Relaxed structures from a DFT study of an O vacancy in amorphous In-Ga-Zn oxide (In:Ga:Zn = 2:1:1)

They can include metastable forms and reference structures, such as a clean host or a free molecule. Learned potentials proposed many of the starting structures, and made any amorphous part.

A periodic cell (Ga18In36O98Zn18, charge +2), relaxed in r2SCAN:
170
Lattice="12.996 0 0 0 12.996 0 0 0 12.996" pbc="T T T"
O 3.266 2.023 0.074
O 2.833 5.783 0.063
O 5.238 8.326 0.06
O 6.16 5.356 0.194
Zn 4.244 11.561 0.156
O 10.928 12.404 0.332
In 10.467 6.365 0.369
O 10.53 2.115 0.497
In 7.293 8.537 0.468
O 8.319 12.542 0.486
O 5.361 0 0.821
In 4.734 6.6 1.034
Zn 8.933 3.571 1.081
O 8.976 7.576 1.166
Ga 9.71 0.575 1.327
In 12.161 3.324 1.337
Zn 6.154 3.795 1.336
O 1.128 10.452 1.268
Ga 2.566 9.058 1.423
O 8.175 1.88 1.573
Zn 2.453 4.509 1.646
O 0.548 4.932 1.56
O 1.809 0.492 1.751
O 10.489 4.615 1.755
O 1.177 7.797 1.825
O 6.949 10.175 1.798
Zn 6.869 12.068 1.81
In 3.974 1.293 1.943
O 3.739 10.629 1.866
O 11.546 7.261 2.008
O 6.437 7.45 2.317
O 3.777 8.054 2.428
O 4.154 5.257 2.5
O 7.531 4.38 2.64
In 12.784 9.385 2.551
O 10.825 10.068 2.562
O 5.464 2.545 2.748
O 2.742 2.961 2.785
In 5.348 9.396 2.791
In 2.172 11.748 2.787
In 9.854 8.223 2.885
O 12.326 2.125 3.043
O 10.02 0.256 3.127
In 0.116 6.307 3.148
Ga 7.24 6.104 3.246
In 7.399 2.09 3.511
O 6.842 12.992 3.511
Ga 10.103 4.823 3.555
In 1.294 1.807 3.701
Zn 4.316 3.718 3.755
Zn 3.624 6.601 3.843
Zn 10.198 11.39 3.789
O 9.033 6.295 3.872
O 3.154 0.383 3.966
Ga 10.834 1.66 3.99
O 0.947 10.67 3.966
O 9.612 3.115 4.169
O 11.719 5.207 4.347
O 1.827 6.038 4.398
O 12.85 8.105 4.374
O 5.846 10.128 4.714
O 6.417 6.448 4.899
O 9.615 8.77 4.851
Ga 6.8 11.794 4.892
O 0.976 3.126 5.339
O 3.645 7.872 5.315
O 8.614 11.517 5.256
O 4.264 4.552 5.419
O 11.393 11.25 5.398
O 0.909 0.546 5.545
O 7.245 2.63 5.553
In 11.497 9.016 5.741
Ga 2.819 0.417 5.812
O 10.858 1.339 5.796
Zn 8.886 6.951 5.783
In 1.587 7.82 5.755
In 5.608 8.249 5.828
In 0.461 11.502 5.843
In 2.227 4.59 5.969
Ga 11.866 5.497 6.165
O 5.783 12.583 6.246
In 6.199 4.937 6.321
Zn 8.819 9.936 6.333
Zn 10.145 12.565 6.268
Zn 12.714 2.112 6.408
In 9.31 3.092 6.394
O 10.788 6.953 6.54
O 2.675 11.714 6.507
O 7.627 8.417 6.601
O 0.442 9.444 6.604
O 0.55 6.051 6.709
O 3.716 1.665 6.834
In 5.832 1.692 6.779
O 8.373 5.056 6.767
O 11.295 3.935 6.924
In 4.524 11.258 7.275
O 4.967 9.26 7.603
O 10.432 9.587 7.565
O 5.946 6.653 7.848
O 5.638 3.716 7.895
O 2.105 7.861 8.04
O 9.461 12.26 8.002
O 2.498 4.486 8.065
O 12.813 11.704 8.101
Zn 10.509 7.779 8.27
Ga 7.145 7.99 8.331
O 7.052 1.361 8.44
O 12.754 2.021 8.357
O 9.684 2.439 8.359
In 0.912 9.765 8.574
Zn 8.557 5.353 8.681
In 1.12 6.052 8.734
Ga 3.658 8.611 8.746
In 3.149 2.62 8.754
Ga 11.362 3.274 8.755
O 8.788 7.285 9.034
In 10.871 11.124 9.009
In 0.537 0.321 9.202
Zn 5.397 5.441 9.2
O 5.06 11.817 9.202
O 2.788 10.233 9.258
O 2.533 0.67 9.433
In 8.87 0.737 9.362
O 12.074 7.447 9.445
Zn 6.743 3.021 9.493
O 12.611 4.697 9.452
O 7.423 9.348 9.49
Zn 5.756 0.502 9.637
O 10.079 4.767 9.752
O 4.875 2.163 9.954
O 7.228 4.815 10.072
O 4.279 7.741 10.2
Zn 3.327 11.894 10.213
O 12.885 10.108 10.335
Ga 11.387 5.941 10.42
O 10.231 9.748 10.566
In 6.538 10.797 10.584
O 10.291 12.624 10.586
O 11.28 2.71 10.748
Ga 8.72 8.422 10.705
O 2.308 3.657 10.813
O 4.611 4.981 10.831
O 1.486 6.464 10.771
O 7.184 12.755 10.826
Ga 11.736 8.656 10.943
O 8.367 2.15 10.957
Ga 9.571 3.509 11.075
O 0.227 0.056 11.247
In 0.259 3.735 11.224
Ga 2.941 5.499 11.199
O 10.364 7.289 11.419
O 4.77 10.554 11.575
In 4.347 3.065 11.729
O 7.557 7.324 11.656
Ga 4.187 8.798 11.668
Ga 7.326 5.526 11.81
In 11.469 0.925 11.939
O 8.059 9.924 11.981
O 12.169 5.441 12.134
In 1.025 10.355 12.139
O 2.549 11.911 12.068
In 9.567 11.328 12.174
O 8.99 4.692 12.429
O 12.713 8.591 12.482
O 2.535 8.829 12.532
In 7.13 1.027 12.581
In 1.664 0.784 12.651
O 6.135 2.766 12.68
O 0.211 2.366 12.784
In 0.861 6.857 12.909

A periodic cell (Ga18In36O98Zn18, charge +2), relaxed in HSE06:
170
Lattice="12.996 0 0 0 12.996 0 0 0 12.996" pbc="T T T"
O 3.29 1.858 0.12
O 5.245 8.236 0.064
Zn 4.228 11.582 0.116
O 6.175 5.344 0.236
O 2.772 5.809 0.166
O 10.936 12.42 0.297
In 10.475 6.404 0.386
In 7.294 8.494 0.436
O 10.508 2.134 0.485
O 8.343 12.554 0.471
O 5.389 12.965 0.798
In 4.726 6.548 1.089
Zn 8.898 3.62 1.159
O 8.974 7.591 1.169
O 1.131 10.429 1.242
Ga 9.725 0.589 1.302
In 12.098 3.358 1.34
Zn 6.124 3.76 1.364
Ga 2.564 9.013 1.426
O 8.163 1.89 1.564
O 0.517 4.905 1.641
O 6.942 10.122 1.724
Zn 6.88 12.014 1.749
O 1.651 0.473 1.843
Zn 2.414 4.497 1.76
O 10.465 4.666 1.774
O 1.143 7.804 1.822
O 3.731 10.564 1.782
In 4.044 1.225 1.992
O 11.525 7.283 2.029
O 6.422 7.412 2.345
O 3.764 8.01 2.45
O 4.146 5.197 2.533
In 12.79 9.395 2.555
O 10.844 10.073 2.576
O 7.505 4.379 2.659
In 5.339 9.363 2.703
In 2.197 11.706 2.749
O 5.479 2.516 2.825
O 2.755 2.879 2.855
In 9.841 8.25 2.884
O 12.239 2.19 3.035
O 10.002 0.288 3.111
In 0.092 6.335 3.158
Ga 7.202 6.078 3.307
In 7.407 1.969 3.49
O 6.862 12.899 3.47
In 1.179 1.817 3.621
Ga 10.105 4.87 3.58
O 3.529 0.07 3.758
Zn 4.314 3.678 3.826
Zn 10.229 11.422 3.782
O 8.996 6.312 3.899
Zn 3.649 6.538 3.929
O 1.004 10.594 3.927
Ga 10.775 1.703 3.988
O 9.631 3.185 4.198
O 11.704 5.275 4.379
O 1.786 6.063 4.405
O 12.841 8.117 4.4
O 5.902 10.074 4.596
O 9.646 8.78 4.845
Ga 6.831 11.724 4.854
O 6.367 6.455 4.968
O 1.13 0.43 5.216
O 8.655 11.511 5.233
O 0.912 3.092 5.316
O 4.154 4.706 5.397
O 3.631 7.875 5.359
O 11.457 11.284 5.386
Ga 3 0.267 5.528
O 7.469 2.278 5.526
In 11.512 9.062 5.737
O 10.873 1.36 5.778
Zn 8.867 6.964 5.791
In 1.581 7.832 5.76
In 5.6 8.331 5.757
In 0.537 11.491 5.771
In 2.116 4.591 5.935
Ga 11.839 5.556 6.192
Zn 8.847 9.939 6.312
O 5.883 12.423 6.293
Zn 10.171 12.585 6.263
Zn 12.575 2.295 6.403
In 9.26 3.108 6.412
O 2.749 11.646 6.384
O 3.861 1.529 6.55
In 6.001 5.077 6.505
O 10.743 6.98 6.564
O 7.615 8.435 6.568
O 0.466 9.462 6.611
In 5.983 1.52 6.707
O 0.537 6.063 6.747
O 8.222 4.999 6.832
O 11.255 3.988 6.936
In 4.496 11.271 7.363
O 10.454 9.636 7.549
O 5.009 9.267 7.579
O 5.472 3.464 7.657
O 2.414 4.353 8.013
O 5.963 6.665 8.013
O 9.491 12.338 8.007
O 2.116 7.843 8.076
O 12.85 11.741 8.113
O 12.67 2.043 8.318
Zn 10.517 7.836 8.284
Ga 7.168 8.06 8.299
O 9.672 2.495 8.379
In 3.379 2.555 8.406
O 7.068 1.443 8.501
In 0.941 9.825 8.561
Zn 8.517 5.377 8.73
Ga 3.674 8.622 8.691
Ga 11.334 3.316 8.781
In 1.162 5.997 8.758
O 8.787 7.322 9.02
In 10.886 11.184 8.987
In 0.574 0.421 9.14
O 2.586 0.672 9.176
O 2.851 10.275 9.151
Zn 6.492 3.196 9.337
O 5.066 11.867 9.251
In 8.884 0.8 9.383
O 12.596 4.717 9.49
O 12.047 7.457 9.47
O 7.426 9.38 9.496
Zn 5.819 0.541 9.683
O 10.048 4.791 9.809
Zn 5.441 6.108 9.769
O 4.822 2.166 9.928
O 7.144 4.844 10.107
O 4.389 7.82 10.166
Zn 3.282 11.979 10.164
O 12.968 10.096 10.345
Ga 11.372 5.966 10.443
O 10.268 9.782 10.527
In 6.544 10.813 10.599
O 10.307 12.637 10.573
Ga 8.729 8.43 10.706
O 11.289 2.737 10.761
O 1.522 6.461 10.774
O 4.519 4.944 10.906
Ga 11.747 8.685 10.93
O 7.204 12.748 10.856
O 2.228 3.632 11.047
O 8.48 2.078 11.088
Ga 9.581 3.502 11.128
O 0.266 0.244 11.18
In 0.199 3.719 11.269
Ga 2.846 5.385 11.345
O 10.342 7.327 11.441
O 7.517 7.296 11.602
O 4.801 10.518 11.594
In 4.257 2.964 11.722
Ga 4.211 8.79 11.705
In 11.461 0.942 11.924
Ga 7.36 5.489 11.878
O 8.102 9.898 11.969
O 2.514 11.924 12.024
In 1.063 10.31 12.143
In 9.564 11.356 12.141
O 12.157 5.476 12.162
O 8.995 4.694 12.462
O 12.712 8.585 12.47
O 2.549 8.791 12.522
In 7.16 1.061 12.589
O 6.046 2.73 12.698
In 1.591 0.776 12.752
O 0.169 2.377 12.852
In 0.848 6.873 12.908

A periodic cell (Ga18In36O98Zn18), relaxed in r2SCAN:
170
Lattice="12.996 0 0 0 12.996 0 0 0 12.996" pbc="T T T"
O 10.379 2.309 0.13
O 3.02 6.196 0.107
O 5.31 8.387 0.124
Zn 4.203 11.421 0.2
O 5.409 2.372 0.257
O 10.933 12.566 0.293
In 10.487 6.476 0.4
In 7.343 8.604 0.484
O 8.316 12.658 0.459
O 5.408 12.78 0.834
In 12.084 3.553 0.959
In 4.853 6.636 1.101
Ga 9.699 0.778 1.18
Zn 8.716 3.842 1.22
O 9.016 7.675 1.197
O 1.093 10.36 1.199
Zn 2.571 4.372 1.344
Zn 5.842 3.9 1.44
O 8.132 2.015 1.507
O 0.653 4.99 1.5
Ga 2.559 8.961 1.455
O 1.289 0.419 1.758
O 10.437 4.719 1.751
O 1.143 7.78 1.844
Zn 7.009 11.993 1.788
O 7.035 10.125 1.909
O 3.698 10.536 1.902
In 4.434 1.167 2.102
O 11.54 7.349 2.102
O 6.479 7.452 2.335
O 4.253 5.101 2.404
O 2.878 2.768 2.52
O 7.38 4.52 2.542
O 3.803 7.976 2.483
In 12.757 9.396 2.566
O 10.802 10.169 2.555
In 2.087 11.74 2.663
O 12.187 2.376 2.757
In 5.339 9.376 2.816
In 9.829 8.336 2.939
O 9.937 0.429 3.015
O 5.565 2.549 3.127
In 0.161 6.344 3.168
In 1.16 1.869 3.351
Ga 7.216 6.147 3.361
In 7.532 1.979 3.532
O 6.779 12.943 3.468
Ga 10.156 4.919 3.558
O 3.347 0.217 3.675
Zn 4.166 3.667 3.81
Zn 10.191 11.526 3.776
Ga 10.838 1.816 3.852
O 9.018 6.342 3.917
Zn 3.696 6.511 3.912
O 0.874 10.693 3.89
O 9.575 3.228 4.122
O 11.743 5.273 4.366
O 1.84 6.099 4.395
O 12.889 8.155 4.469
O 5.89 10.113 4.69
O 9.661 8.857 4.905
Ga 6.793 11.773 4.902
O 6.399 6.538 4.994
O 0.924 3.151 5.051
O 1.002 0.577 5.196
O 8.637 11.603 5.217
O 3.666 7.91 5.29
O 4.152 4.728 5.368
O 11.406 11.306 5.387
Ga 2.905 0.426 5.492
O 10.959 1.389 5.627
O 7.45 2.325 5.575
Zn 8.848 7.094 5.787
In 11.574 9.087 5.818
In 0.494 11.564 5.76
In 2.046 4.628 5.895
In 1.639 7.862 5.869
In 5.537 8.408 5.956
O 2.71 11.676 6.074
Zn 12.829 2.043 6.227
Ga 11.782 5.549 6.196
O 5.798 12.496 6.298
Zn 10.249 12.689 6.307
In 9.265 3.137 6.378
Zn 8.91 10.081 6.387
In 6.029 5.091 6.475
O 10.703 6.998 6.541
O 7.626 8.574 6.617
O 3.76 1.553 6.678
In 5.894 1.594 6.735
O 0.446 6.101 6.715
O 0.587 9.557 6.747
O 8.202 5.027 6.855
O 11.153 4.034 6.975
In 4.274 11.469 7.389
O 4.684 9.416 7.642
O 10.498 9.591 7.618
O 5.522 3.543 7.782
O 2.241 4.447 7.914
O 5.913 6.814 7.87
O 2.283 7.529 7.98
O 12.747 11.958 8.023
O 9.474 12.252 7.977
O 12.682 1.938 8.122
O 9.636 2.372 8.273
Zn 10.589 7.755 8.306
Ga 7.289 8.003 8.32
O 6.999 1.398 8.51
In 1.119 10.403 8.612
In 3.593 3.14 8.701
Ga 11.34 3.137 8.729
Zn 8.58 5.272 8.754
In 1.046 6.009 8.777
Ga 3.612 8.447 8.804
O 2.426 12.177 8.814
O 8.846 7.243 9.039
In 10.963 11.184 9.031
In 0.883 0.584 9.131
O 5.133 11.742 9.262
In 8.831 0.759 9.359
O 12.571 4.518 9.529
O 12.096 7.215 9.486
O 7.468 9.314 9.543
Zn 6.629 3.093 9.609
Zn 5.405 6.016 9.579
Zn 5.741 0.467 9.661
O 2.651 9.669 9.844
O 2.059 2.243 9.948
O 9.963 4.671 9.946
O 4.121 4.746 10.108
O 7.043 4.967 10.052
O 4.919 2.111 10.161
O 12.808 10.113 10.249
O 4.477 7.646 10.25
Zn 3.434 11.481 10.365
O 11.101 2.479 10.543
Ga 11.364 5.736 10.531
O 10.253 9.716 10.567
In 6.614 10.808 10.601
O 10.226 12.609 10.566
Ga 8.791 8.41 10.733
Ga 11.768 8.581 10.836
O 1.467 5.788 10.911
O 7.192 12.784 10.879
O 8.108 2.287 11.041
In 0.793 3.59 11.013
O 0.314 12.989 11.093
Ga 9.622 3.334 11.352
O 10.371 7.274 11.416
Ga 3.195 5.311 11.515
O 4.844 10.489 11.594
O 7.578 7.356 11.693
Ga 4.228 8.735 11.706
In 11.58 0.901 11.785
Ga 7.356 5.55 11.818
In 3.767 2.044 11.895
O 8.101 9.979 12.02
In 1.085 10.146 12.029
O 2.527 11.711 12.134
In 9.572 11.405 12.186
O 12.003 5.31 12.305
O 12.827 8.388 12.317
O 2.604 3.737 12.372
O 8.906 4.729 12.486
In 7.018 1.144 12.609
O 0.159 2.348 12.59
O 2.616 8.773 12.578
In 1.603 0.598 12.695
O 5.929 5.233 12.917
In 0.883 6.679 12.953

A periodic cell (Ga18In36O98Zn18), relaxed in HSE06:
170
Lattice="12.996 0 0 0 12.996 0 0 0 12.996" pbc="T T T"
O 10.376 2.313 0.134
O 3.008 6.216 0.097
O 5.327 8.357 0.104
O 5.434 2.372 0.239
Zn 4.183 11.417 0.187
O 10.894 12.577 0.269
In 10.486 6.492 0.41
In 7.35 8.604 0.477
O 8.292 12.689 0.459
O 5.364 12.793 0.836
In 12.074 3.567 0.959
In 4.849 6.632 1.103
Ga 9.692 0.791 1.185
Zn 8.715 3.853 1.245
O 9.034 7.711 1.204
O 1.09 10.345 1.196
Zn 5.844 3.901 1.437
Zn 2.562 4.362 1.351
O 8.145 2.023 1.542
O 0.647 4.999 1.509
Ga 2.564 8.949 1.451
O 1.288 0.415 1.748
O 10.436 4.733 1.761
Zn 6.97 12.004 1.772
O 1.146 7.78 1.857
O 6.995 10.134 1.862
O 3.689 10.519 1.89
In 4.413 1.172 2.096
O 11.55 7.341 2.111
O 6.477 7.452 2.333
O 4.233 5.095 2.39
O 2.872 2.747 2.528
O 7.367 4.535 2.55
O 3.814 7.972 2.48
In 12.784 9.393 2.583
O 10.845 10.163 2.575
In 2.089 11.735 2.628
O 12.194 2.397 2.757
In 5.338 9.373 2.799
In 9.865 8.345 2.936
O 9.972 0.435 3.006
O 5.56 2.532 3.114
In 0.165 6.352 3.183
In 1.15 1.86 3.344
Ga 7.212 6.158 3.371
In 7.51 1.948 3.536
O 6.794 12.922 3.473
O 3.367 0.171 3.641
Ga 10.161 4.93 3.569
Ga 10.841 1.832 3.85
Zn 4.177 3.668 3.805
Zn 10.227 11.535 3.78
O 9.015 6.349 3.921
Zn 3.678 6.517 3.92
O 0.914 10.685 3.874
O 9.593 3.245 4.148
O 11.744 5.296 4.376
O 1.828 6.094 4.415
O 12.904 8.166 4.491
O 5.904 10.092 4.667
O 9.695 8.867 4.892
Ga 6.812 11.752 4.901
O 6.386 6.535 5.002
O 0.956 3.125 5.055
O 1.034 0.549 5.167
O 8.655 11.591 5.205
O 3.654 7.912 5.302
O 4.148 4.728 5.366
O 11.452 11.305 5.391
Ga 2.937 0.398 5.451
O 11.004 1.376 5.606
O 7.465 2.279 5.568
In 0.541 11.541 5.733
Zn 8.877 7.153 5.761
In 11.593 9.104 5.825
In 2.05 4.615 5.895
In 1.639 7.851 5.896
In 5.532 8.406 5.939
O 2.734 11.672 6.086
Zn 12.853 2.009 6.217
Ga 11.776 5.554 6.207
O 5.832 12.465 6.309
Zn 10.297 12.693 6.317
In 9.243 3.155 6.384
Zn 8.924 10.087 6.386
In 6.011 5.099 6.493
O 10.705 7.008 6.548
O 3.805 1.533 6.595
O 7.626 8.581 6.608
In 5.905 1.577 6.731
O 0.442 6.087 6.729
O 0.607 9.572 6.76
O 8.156 4.974 6.889
O 11.121 4.056 6.99
In 4.299 11.452 7.379
O 4.69 9.405 7.625
O 10.508 9.597 7.606
O 5.499 3.534 7.779
O 2.245 4.444 7.906
O 5.921 6.816 7.874
O 2.284 7.498 7.984
O 9.477 12.258 7.969
O 12.692 1.941 8.115
O 12.708 11.957 8.072
O 9.645 2.355 8.248
Zn 10.591 7.765 8.314
Ga 7.288 8.015 8.309
O 6.995 1.399 8.512
In 1.092 10.434 8.632
Ga 11.341 3.126 8.72
In 3.597 3.177 8.738
Zn 8.57 5.283 8.772
In 1.043 5.985 8.779
Ga 3.602 8.45 8.785
O 2.386 12.196 8.82
O 8.839 7.256 9.034
In 10.936 11.182 9.033
In 0.868 0.597 9.145
In 8.835 0.768 9.336
O 5.108 11.752 9.259
O 12.559 4.502 9.548
O 12.088 7.204 9.499
O 7.45 9.311 9.548
Zn 6.608 3.096 9.613
Zn 5.408 6.038 9.594
Zn 5.744 0.47 9.664
O 2.646 9.678 9.799
O 2.052 2.264 9.934
O 9.95 4.682 9.97
O 4.117 4.771 10.117
O 7.031 4.97 10.07
O 4.903 2.109 10.176
O 4.472 7.668 10.235
O 12.832 10.101 10.294
Zn 3.408 11.476 10.353
O 11.058 2.461 10.528
Ga 11.361 5.732 10.546
O 10.265 9.696 10.528
In 6.596 10.805 10.591
O 10.198 12.61 10.557
Ga 8.796 8.414 10.727
Ga 11.777 8.571 10.847
O 1.453 5.754 10.912
O 7.174 12.77 10.888
O 8.099 2.276 11.037
In 0.803 3.583 11.011
O 0.297 0.049 11.103
Ga 9.604 3.336 11.35
O 10.374 7.281 11.432
Ga 3.18 5.311 11.524
O 4.842 10.484 11.588
O 7.602 7.356 11.704
Ga 4.239 8.731 11.704
In 11.559 0.917 11.786
Ga 7.355 5.553 11.83
In 3.773 2.043 11.918
O 8.111 9.984 12.006
In 1.088 10.121 12.046
O 2.499 11.706 12.124
In 9.524 11.447 12.172
O 11.986 5.323 12.327
O 12.844 8.355 12.319
O 2.621 3.738 12.383
O 8.887 4.713 12.497
In 7.02 1.155 12.593
O 0.142 2.38 12.586
O 2.634 8.787 12.578
In 1.601 0.608 12.687
O 5.929 5.244 12.927
In 0.871 6.658 12.974

A periodic cell (Ga18In36O98Zn18), relaxed in r2SCAN:
170
Lattice="12.996 0 0 0 12.996 0 0 0 12.996" pbc="T T T"
O 3.001 6.417 0.035
O 3.325 1.146 0.101
O 5.269 8.438 0.101
Zn 4.128 11.7 0.113
O 10.964 12.457 0.32
O 10.467 2.191 0.408
In 10.423 6.397 0.369
In 7.301 8.584 0.512
O 8.359 12.586 0.481
O 5.518 12.85 0.854
In 12.143 3.457 1.144
Zn 8.887 3.622 1.125
In 4.803 6.687 1.114
O 8.947 7.579 1.212
O 0.996 10.409 1.244
Ga 9.739 0.644 1.297
Zn 6.033 3.812 1.255
Zn 2.488 4.403 1.402
Ga 2.5 9.068 1.359
O 8.136 1.909 1.542
O 0.597 5.036 1.522
O 10.459 4.681 1.752
O 1.124 7.787 1.755
O 3.629 10.701 1.818
Zn 7.011 12.016 1.83
O 1.227 0.348 1.918
In 4.185 1.16 2.023
O 7.023 10.126 1.952
O 11.479 7.321 2.057
In 12.525 9.227 2.135
O 4.069 5.256 2.445
O 6.42 7.445 2.367
O 3.729 8.138 2.418
O 7.46 4.442 2.509
O 10.699 10.123 2.515
O 2.776 2.856 2.583
O 5.489 2.59 2.796
In 5.242 9.522 2.774
In 1.988 11.655 2.842
O 12.271 2.362 2.945
In 9.726 8.286 2.956
O 10.043 0.336 3.099
In 0.157 6.394 3.168
Ga 7.212 6.086 3.297
O 6.828 0.002 3.5
In 1.246 1.788 3.531
In 7.415 2.08 3.495
Ga 10.144 4.866 3.561
Zn 4.195 3.717 3.707
O 3.259 0.384 3.821
Zn 3.593 6.634 3.789
O 9.003 6.292 3.912
Zn 10.175 11.465 3.866
Ga 10.885 1.733 3.954
O 9.621 3.171 4.176
O 11.734 5.321 4.345
O 12.981 8.351 4.307
O 1.817 6.124 4.426
O 5.782 10.155 4.716
O 9.705 8.783 4.916
Ga 6.862 11.756 4.852
O 6.399 6.428 4.953
O 8.627 11.404 5.125
O 1.007 3.114 5.183
O 3.687 7.941 5.214
In 0.765 11.316 5.24
O 11.611 11.243 5.297
O 1.018 0.498 5.43
O 4.21 4.537 5.401
O 7.293 2.582 5.527
Ga 2.904 0.391 5.693
O 11.066 1.374 5.733
Zn 8.889 7.005 5.819
In 5.623 8.276 5.804
In 11.616 9.065 5.78
In 2.142 4.626 5.907
In 1.675 7.839 5.865
Ga 11.812 5.526 6.184
O 2.852 11.602 6.213
Zn 12.895 2.041 6.333
O 5.908 12.52 6.254
In 9.28 3.127 6.382
In 6.094 4.961 6.426
Zn 8.953 10.048 6.409
O 10.772 6.997 6.543
O 7.645 8.5 6.591
O 0.664 9.607 6.64
Zn 11.018 12.63 6.641
In 5.9 1.605 6.731
O 0.468 6.099 6.702
O 3.775 1.543 6.847
O 8.272 5.056 6.81
O 11.175 4.031 6.97
In 4.594 11.201 7.198
O 4.929 9.181 7.63
O 10.536 9.586 7.6
O 5.555 3.539 7.845
O 2.291 4.437 7.947
O 5.974 6.652 7.913
O 2.38 7.424 7.886
O 9.588 12.25 7.915
O 12.524 12.078 8.104
O 12.679 2.017 8.228
O 9.636 2.416 8.301
Zn 10.563 7.759 8.296
Ga 7.188 8.02 8.304
O 7.036 1.317 8.447
In 1.086 10.61 8.469
In 3.546 2.986 8.618
Ga 11.333 3.219 8.748
Zn 8.495 5.346 8.72
In 1.061 6.008 8.747
Ga 3.64 8.395 8.749
O 2.249 12.333 8.925
O 8.808 7.285 9.022
In 10.913 11.137 9.129
O 5.115 11.629 9.155
In 0.762 0.665 9.309
In 8.859 0.709 9.281
Zn 5.751 0.347 9.547
O 12.593 4.56 9.544
Zn 5.354 5.843 9.537
O 12.091 7.266 9.487
O 7.427 9.306 9.549
Zn 6.63 2.99 9.6
O 2.675 9.734 9.559
O 9.989 4.753 9.806
O 4.874 1.965 9.981
O 2.059 2.289 10.14
O 7.064 4.883 10.086
O 12.816 10.099 10.176
O 4.155 4.577 10.296
O 4.345 7.548 10.285
Zn 3.388 11.495 10.259
Ga 11.383 5.789 10.505
O 11.104 2.596 10.636
O 10.224 9.711 10.611
In 6.553 10.759 10.645
O 10.156 12.618 10.616
Ga 8.746 8.382 10.727
Ga 11.755 8.601 10.846
O 7.142 12.724 10.847
O 8.172 2.201 10.915
O 1.458 5.912 10.861
Ga 9.507 3.441 11.093
In 0.754 3.669 11.11
O 0.152 12.991 11.22
O 10.343 7.27 11.412
Ga 3.164 5.497 11.484
O 4.733 10.543 11.567
In 3.959 2.557 11.731
O 7.556 7.328 11.705
Ga 4.162 8.761 11.694
Ga 7.32 5.53 11.833
In 11.428 0.954 11.862
O 8.066 9.934 12.038
In 0.985 10.299 11.976
O 2.429 11.805 12.057
In 9.573 11.339 12.221
O 12.056 5.392 12.26
O 2.542 3.925 12.437
O 8.912 4.669 12.434
O 12.715 8.53 12.416
O 2.515 8.924 12.486
In 7.049 1.022 12.578
O 0.161 2.37 12.663
O 5.787 2.614 12.748
In 1.384 0.558 12.852
In 0.825 6.721 12.904
O 5.92 5.318 12.979
